Relaxed crystal structures

TaGa2Ge2 (I4/mmm), relaxed in r2SCAN:
{"group": "I4/mmm", "cell": {"a": 3.066, "c": 19.702}, "sites": [["Ta", "2a", 0, 0, 0], ["Ga", "4e", 0, 0, 0.2877], ["Ge", "4e", 0, 0, 0.4123]]}

TaGa2Ge2 (Pn-3m), relaxed in r2SCAN:
{"group": "Pn-3m", "origin": 1, "cell": {"a": 5.925}, "sites": [["Ta", "2a", 0, 0, 0], ["Ga", "4b", 0.25, 0.25, 0.25], ["Ge", "4c", 0.75, 0.75, 0.75]]}

TaGa2Ge2 (P4mm), relaxed in r2SCAN:
{"group": "P4mm", "cell": {"a": 3.915, "c": 6.132}, "sites": [["Ta", "1a", 0, 0, 0], ["Ga", "2c", 0.5, 0, 0.3015], ["Ge", "2c", 0.5, 0, 0.707]]}

TaGa2Ge2 (P4mm), no spin, relaxed in r2SCAN:
{"group": "P4mm", "cell": {"a": 3.918, "c": 6.129}, "sites": [["Ta", "1a", 0, 0, 0], ["Ga", "2c", 0.5, 0, 0.3018], ["Ge", "2c", 0.5, 0, 0.7073]]}

Ta2Ga4Ge (Cmcm), no spin, relaxed in r2SCAN:
{"group": "Cmcm", "cell": {"a": 3.736, "b": 31.542, "c": 3.752}, "sites": [["Ta", "4c", 0, 0.0443, 0.25], ["Ge", "4c", 0, 0.4706, 0.25], ["Ga", "4c", 0, 0.6112, 0.25], ["Ga", "4c", 0, 0.8883, 0.25], ["Ta", "4c", 0, 0.3191, 0.25], ["Ga", "4c", 0, 0.18, 0.25], ["Ga", "4c", 0, 0.7501, 0.25]]}

TaGa2Ge2 (Cmcm), relaxed in r2SCAN:
{"group": "Cmcm", "cell": {"a": 3.825, "b": 202.177, "c": 3.799}, "sites": [["Ge", "4c", 0, 0.4964, 0.25], ["Ge", "4c", 0, 0.9891, 0.25], ["Ge", "4c", 0, 0.0182, 0.25], ["Ge", "4c", 0, 0.5254, 0.25], ["Ge", "4c", 0, 0.4673, 0.25], ["Ge", "4c", 0, 0.9601, 0.25], ["Ge", "4c", 0, 0.0472, 0.25], ["Ge", "4c", 0, 0.5545, 0.25], ["Ge", "4c", 0, 0.4382, 0.25], ["Ge", "4c", 0, 0.931, 0.25], ["Ge", "4c", 0, 0.0763, 0.25], ["Ge", "4c", 0, 0.5836, 0.25], ["Ge", "4c", 0, 0.4091, 0.25], ["Ge", "4c", 0, 0.9017, 0.25], ["Ge", "4c", 0, 0.1059, 0.25], ["Ge", "4c", 0, 0.6142, 0.25], ["Ta", "4c", 0, 0.882, 0.25], ["Ga", "4c", 0, 0.128, 0.25], ["Ga", "4c", 0, 0.3719, 0.25], ["Ta", "4c", 0, 0.6388, 0.25], ["Ga", "4c", 0, 0.861, 0.25], ["Ga", "4c", 0, 0.1499, 0.25], ["Ga", "4c", 0, 0.3503, 0.25], ["Ta", "4c", 0, 0.8398, 0.25], ["Ga", "4c", 0, 0.6621, 0.25], ["Ta", "4c", 0, 0.1726, 0.25], ["Ga", "4c", 0, 0.329, 0.25], ["Ga", "4c", 0, 0.6833, 0.25], ["Ga", "4c", 0, 0.817, 0.25], ["Ta", "4c", 0, 0.3061, 0.25], ["Ga", "4c", 0, 0.1953, 0.25], ["Ta", "4c", 0, 0.7059, 0.25], ["Ga", "4c", 0, 0.7955, 0.25], ["Ga", "4c", 0, 0.2168, 0.25], ["Ga", "4c", 0, 0.2835, 0.25], ["Ta", "4c", 0, 0.7727, 0.25], ["Ga", "4c", 0, 0.7287, 0.25], ["Ta", "4c", 0, 0.2393, 0.25], ["Ga", "4c", 0, 0.2621, 0.25], ["Ga", "4c", 0, 0.7501, 0.25]]}

TaGa2Ge2 (C2), relaxed in r2SCAN:
{"group": "C2", "cell": {"a": 4.985, "b": 8.611, "c": 58.723, "beta": 89.26}, "sites": [["Ta", "2a", 0, 0, 0], ["Ge", "2a", 0, 0.3363, 0], ["Ge", "2a", 0, 0.6637, 0], ["Ta", "4c", 0.2442, 0.25, 0.0383], ["Ge", "4c", 0.2396, 0.5817, 0.0383], ["Ge", "4c", 0.2489, 0.9182, 0.0383], ["Ta", "4c", 0.7385, 0.25, 0.0765], ["Ge", "4c", 0.7433, 0.5818, 0.0765], ["Ge", "4c", 0.7337, 0.9182, 0.0765], ["Ta", "4c", -0.0172, -0.0001, 0.1147], ["Ge", "4c", -0.0174, 0.3364, 0.1148], ["Ge", "4c", -0.0171, 0.6635, 0.1148], ["Ta", "4c", 0.2271, 0.25, 0.153], ["Ge", "4c", 0.2222, 0.5813, 0.1531], ["Ge", "4c", 0.2317, 0.9188, 0.1531], ["Ta", "4c", 0.7213, 0.25, 0.1912], ["Ge", "4c", 0.7274, 0.5823, 0.1914], ["Ge", "4c", 0.7154, 0.9176, 0.1914], ["Ta", "4c", -0.0345, -0.001, 0.2293], ["Ge", "4c", -0.0345, 0.3376, 0.2297], ["Ge", "4c", -0.0325, 0.6616, 0.2297], ["Ta", "4c", 0.2085, 0.2482, 0.267], ["Ge", "4c", 0.2131, 0.585, 0.2689], ["Ge", "4c", 0.2102, 0.917, 0.2688], ["Ga", "4c", 0.5316, 0.2524, 0.3072], ["Ga", "4c", 0.5496, 0.5907, 0.3067], ["Ga", "4c", 0.5501, 0.9129, 0.3075], ["Ga", "4c", 0.0276, 0.426, 0.3521], ["Ga", "4c", 0.0433, 0.754, 0.3521], ["Ga", "4c", 0.0286, 1.0831, 0.3504], ["Ga", "4c", 0.5225, 0.2561, 0.3967], ["Ga", "4c", 0.5235, 0.589, 0.3958], ["Ga", "4c", 0.524, 0.9216, 0.3966], ["Ga", "4c", 1.1787, 0.2545, 0.4354], ["Ga", "4c", 1.1818, 0.5895, 0.4355], ["Ga", "4c", 1.1803, 0.9225, 0.4357], ["Ga", "4c", 0.1728, 0.2555, 0.4805], ["Ga", "4c", 0.1706, 0.5886, 0.4798], ["Ga", "4c", 0.1717, 0.9225, 0.48]]}

TaGa2Ge2 (Pmma), relaxed in r2SCAN:
{"group": "Pmma", "cell": {"a": 3.788, "b": 3.79, "c": 99.001}, "sites": [["Ge", "2f", 0.75, 0.5, 0.0074], ["Ge", "2e", 0.75, 0, 0.0223], ["Ge", "2e", 0.25, 0, 0.0372], ["Ge", "2f", 0.25, 0.5, 0.0521], ["Ge", "2f", 0.75, 0.5, 0.067], ["Ge", "2e", 0.75, 0, 0.0819], ["Ge", "2e", 0.25, 0, 0.0968], ["Ge", "2f", 0.25, 0.5, 0.1118], ["Ge", "2f", 0.75, 0.5, 0.1267], ["Ge", "2e", 0.75, 0, 0.1418], ["Ge", "2e", 0.25, 0, 0.1569], ["Ge", "2f", 0.25, 0.5, 0.1725], ["Ge", "2f", 0.75, 0.5, 0.1896], ["Ta", "2e", 0.25, 0, 0.1978], ["Ga", "2f", 0.25, 0.5, 0.218], ["Ga", "2e", 0.75, 0, 0.2182], ["Ta", "2f", 0.75, 0.5, 0.2409], ["Ga", "2e", 0.25, 0, 0.2394], ["Ga", "2f", 0.25, 0.5, 0.2625], ["Ga", "2e", 0.75, 0, 0.2624], ["Ta", "2e", 0.25, 0, 0.2846], ["Ga", "2f", 0.75, 0.5, 0.2843], ["Ga", "2f", 0.25, 0.5, 0.3063], ["Ga", "2e", 0.75, 0, 0.3065], ["Ta", "2f", 0.75, 0.5, 0.3278], ["Ge", "2e", 0.25, 0, 0.3322], ["Ge", "2e", 0.75, 0, 0.351], ["Ta", "2f", 0.25, 0.5, 0.3556], ["Ga", "2e", 0.25, 0, 0.3769], ["Ga", "2f", 0.75, 0.5, 0.3771], ["Ta", "2e", 0.75, 0, 0.399], ["Ga", "2f", 0.25, 0.5, 0.3987], ["Ga", "2e", 0.25, 0, 0.4209], ["Ga", "2f", 0.75, 0.5, 0.4208], ["Ta", "2f", 0.25, 0.5, 0.4428], ["Ga", "2e", 0.75, 0, 0.443], ["Ga", "2e", 0.25, 0, 0.4647], ["Ga", "2f", 0.75, 0.5, 0.4648], ["Ta", "2e", 0.75, 0, 0.4861], ["Ge", "2f", 0.25, 0.5, 0.4906]]}

TaGa2Ge2 (Pmma), relaxed in r2SCAN:
{"group": "Pmma", "cell": {"a": 3.796, "b": 3.797, "c": 100.469}, "sites": [["Ge", "2f", 0.75, 0.5, 0.0073], ["Ge", "2e", 0.75, 0, 0.022], ["Ge", "2e", 0.25, 0, 0.0366], ["Ge", "2f", 0.25, 0.5, 0.0513], ["Ge", "2f", 0.75, 0.5, 0.066], ["Ge", "2e", 0.75, 0, 0.0806], ["Ge", "2e", 0.25, 0, 0.0953], ["Ge", "2f", 0.25, 0.5, 0.11], ["Ge", "2f", 0.75, 0.5, 0.1246], ["Ge", "2e", 0.75, 0, 0.1393], ["Ge", "2e", 0.25, 0, 0.154], ["Ge", "2f", 0.25, 0.5, 0.1688], ["Ge", "2f", 0.75, 0.5, 0.1834], ["Ga", "2e", 0.75, 0, 0.1983], ["Ge", "2e", 0.25, 0, 0.2154], ["Ta", "2f", 0.75, 0.5, 0.2211], ["Ga", "2f", 0.25, 0.5, 0.2419], ["Ga", "2e", 0.75, 0, 0.2422], ["Ta", "2e", 0.25, 0, 0.263], ["Ga", "2f", 0.75, 0.5, 0.2666], ["Ga", "2f", 0.25, 0.5, 0.2844], ["Ta", "2e", 0.75, 0, 0.2885], ["Ga", "2e", 0.25, 0, 0.3093], ["Ga", "2f", 0.75, 0.5, 0.3096], ["Ta", "2f", 0.25, 0.5, 0.3316], ["Ga", "2e", 0.75, 0, 0.3308], ["Ga", "2e", 0.25, 0, 0.353], ["Ga", "2f", 0.75, 0.5, 0.3529], ["Ta", "2e", 0.75, 0, 0.3743], ["Ge", "2f", 0.25, 0.5, 0.3785], ["Ge", "2f", 0.75, 0.5, 0.3971], ["Ta", "2e", 0.25, 0, 0.4013], ["Ga", "2f", 0.25, 0.5, 0.4227], ["Ga", "2e", 0.75, 0, 0.4226], ["Ta", "2f", 0.75, 0.5, 0.4439], ["Ga", "2e", 0.25, 0, 0.4449], ["Ga", "2f", 0.25, 0.5, 0.466], ["Ga", "2e", 0.75, 0, 0.4663], ["Ta", "2e", 0.25, 0, 0.487], ["Ga", "2f", 0.75, 0.5, 0.4912]]}

TaGa2Ge2 (P42/m), relaxed in r2SCAN:
{"group": "P4_2/m", "cell": {"a": 6.695, "c": 3.632}, "sites": [["Ta", "2c", 0, 0.5, 0], ["Ga", "4j", 0.1909, 0.8871, 0], ["Ge", "4j", 0.6272, 0.7043, 0]]}

TaGa2Ge2 (Pnma), relaxed in r2SCAN:
{"group": "Pnma", "cell": {"a": 16.124, "b": 5.558, "c": 16.123}, "sites": [["Ta", "8d", 0.1169, -0.0006, 0.1751], ["Ta", "8d", 0.1751, 0.0001, 0.883], ["Ga", "4c", 0.0219, 0.25, 0.8888], ["Ga", "4c", 0.0237, 0.25, 0.2953], ["Ga", "4c", 0.1149, 0.25, 0.0221], ["Ga", "4c", 0.2055, 0.25, 0.2937], ["Ga", "4c", 0.2959, 0.25, 0.7968], ["Ga", "4c", 0.295, 0.25, 0.9766], ["Ga", "4c", 0.3889, 0.25, 0.521], ["Ga", "4c", 0.4786, 0.25, 0.3849], ["Ge", "4c", 0.0574, 0.25, 0.448], ["Ge", "4c", 0.1295, 0.25, 0.7404], ["Ge", "4c", 0.21, 0.25, 0.4758], ["Ge", "4c", 0.241, 0.25, 0.6289], ["Ge", "4c", 0.2609, 0.25, 0.129], ["Ge", "4c", 0.3715, 0.25, 0.2394], ["Ge", "4c", 0.4479, 0.25, 0.9428], ["Ge", "4c", 0.4759, 0.25, 0.79]]}
